Relaxed surfaces of N9Ti5HfAl2H2 (P3m1)

Miller indices refer to the conventional cell with roughly a = 3.1 Å, c = 22.9 Å. A slab's termination, or an adsorbate's site, needn't be the most stable one. Unless it was free, the lattice is the bulk crystal's, which may come from another functional.

A (0001) slab (2 Al, 2 H, 1 Hf, 9 N and 5 Ti atoms), relaxed in r2SCAN with the first 11 atoms held:
19
Lattice="3.0698 0 0 -1.5349 2.6585 0 0 0 36.434" pbc="T T F"
Ti 0 1.772 12.067
N 1.535 0.886 13.288
Ti 0 0 14.489
N 0 1.772 15.701
Ti 1.535 0.886 16.893
N 0 0 18.098
Ti 0 1.772 19.307
N 1.535 0.886 20.496
Ti 0 0 21.693
N 0 1.772 22.931
Hf 1.535 0.886 24.255
H 0 1.772 7.514
N 0 1.772 8.534
Al 0 0 9.215
N 0 0 11.014
N 0 0 25.43
Al 0 0 27.227
N 1.535 0.886 27.898
H 1.535 0.886 28.919
